Relaxed surfaces of InISn2Te2 (Cmcm)

Miller indices refer to the conventional cell with roughly a = 14.0 Å, b = 12.7 Å, c = 4.5 Å. A slab's termination, or an adsorbate's site, needn't be the most stable one. Unless it was free, the lattice is the bulk crystal's, which may come from another functional.

A (010) slab (4 I, 4 In, 8 Sn and 8 Te atoms), relaxed in r2SCAN+rVV10:
24
Lattice="4.5216 0 0 0 14.1103 0 0 0 24.2603" pbc="T T F"
In 1.13 0 7.179
Sn 1.13 4.476 7.526
Sn 1.13 9.635 7.526
Te 3.391 2.412 7.632
Te 3.391 11.698 7.632
I 3.391 7.055 7.661
I 1.13 0 10.339
Te 1.13 4.643 10.424
Te 1.13 9.467 10.424
Sn 3.391 2.576 10.546
Sn 3.391 11.534 10.546
In 3.391 7.055 10.846
In 1.13 7.055 13.415
Sn 1.13 2.576 13.714
Sn 1.13 11.534 13.714
Te 3.391 4.643 13.836
Te 3.391 9.467 13.836
I 3.391 0 13.922
Te 1.13 2.412 16.629
I 1.13 7.055 16.6
Te 1.13 11.698 16.629
Sn 3.391 4.476 16.734
Sn 3.391 9.635 16.734
In 3.391 0 17.081

A (130) slab (6 I, 6 In, 12 Sn and 12 Te atoms), relaxed in r2SCAN+rVV10 with the first 17 atoms held:
36
Lattice="4.5216 0 0 0 22.0582 0 0 0 28.1419" pbc="T T F"
Sn 1.13 0.35 11.504
In 3.391 10.393 11.553
Te 1.13 12.847 11.748
I 3.391 2.767 12.484
Sn 3.391 14.751 12.543
Sn 1.13 5.33 12.966
I 1.13 17.314 13.025
Te 3.391 7.234 13.76
In 1.13 9.688 13.955
Sn 3.391 19.731 14.004
Te 1.13 21.762 14.365
Te 3.391 11.858 15.117
In 3.391 1.874 15.527
Sn 1.13 13.889 15.478
Te 1.13 4.328 15.722
Sn 3.391 6.232 16.516
I 3.391 16.306 16.458
Te 3.391 6.575 7.26
Sn 1.13 8.555 7.528
I 3.391 11.196 8.516
Sn 1.13 13.758 8.998
Te 3.391 15.7 9.776
In 1.13 18.161 9.98
Sn 3.391 6.261 10.123
Te 1.13 8.207 10.47
Te 3.391 20.381 11.142
I 1.13 8.779 17.03
Sn 1.13 18.683 17.012
Te 3.391 20.717 17.608
In 1.13 0.898 17.835
Sn 3.391 11.258 17.961
Te 1.13 13.282 18.334
In 3.391 15.511 19.563
Te 1.13 17.914 19.784
Sn 3.391 19.983 20.437
I 1.13 0.286 20.841

A (110) slab (4 I, 4 In, 8 Sn and 8 Te atoms), relaxed in r2SCAN+rVV10 with the first 14 atoms held:
24
Lattice="4.5216 0 0 0 9.4002 0 0 0 33.3987" pbc="T T F"
Sn 1.13 7.422 11.785
In 3.391 3.207 12.645
Te 3.391 8.812 13.31
Te 1.13 5.349 13.859
In 1.13 1.553 14.524
Sn 3.391 6.738 15.384
Te 3.391 3.028 16.495
I 1.13 8.857 16.904
Sn 1.13 4.717 17.68
Sn 3.391 1.233 18.814
I 3.391 6.493 19.59
Te 1.13 2.922 19.999
Sn 1.13 8.612 21.11
In 3.391 4.397 21.97
Te 3.391 1.62 7.14
Sn 1.13 3.293 8.233
Sn 3.391 0.088 9.579
I 3.391 5.257 10.262
Te 1.13 1.696 10.732
Te 3.391 0.653 22.591
Te 1.13 6.588 23.168
In 1.13 2.596 23.781
Sn 3.391 8.065 24.745
I 1.13 0.644 26.135

A (100) slab (4 I, 4 In, 8 Sn and 8 Te atoms), relaxed in r2SCAN+rVV10 with the first 8 atoms held:
24
Lattice="4.5216 0 0 0 12.4239 0 0 0 26.0407" pbc="T T F"
In 3.391 1.252 11.816
I 3.391 4.423 11.816
I 1.13 8.001 11.816
In 1.13 11.172 11.816
Te 1.13 1.756 14.225
Te 3.391 10.668 14.225
Sn 1.13 4.683 14.411
Sn 3.391 7.741 14.411
Te 3.391 4.455 7.001
Te 1.13 7.969 7.001
Sn 3.391 1.588 7.451
Sn 1.13 10.836 7.451
Sn 1.13 4.748 8.975
Sn 3.391 7.676 8.975
Te 1.13 1.769 9.392
Te 3.391 10.655 9.392
Sn 3.391 1.512 16.376
Sn 1.13 10.912 16.376
Te 3.391 4.473 16.488
Te 1.13 7.95 16.488
In 1.13 4.863 18.713
In 3.391 7.561 18.713
I 1.13 1.809 18.791
I 3.391 10.615 18.791
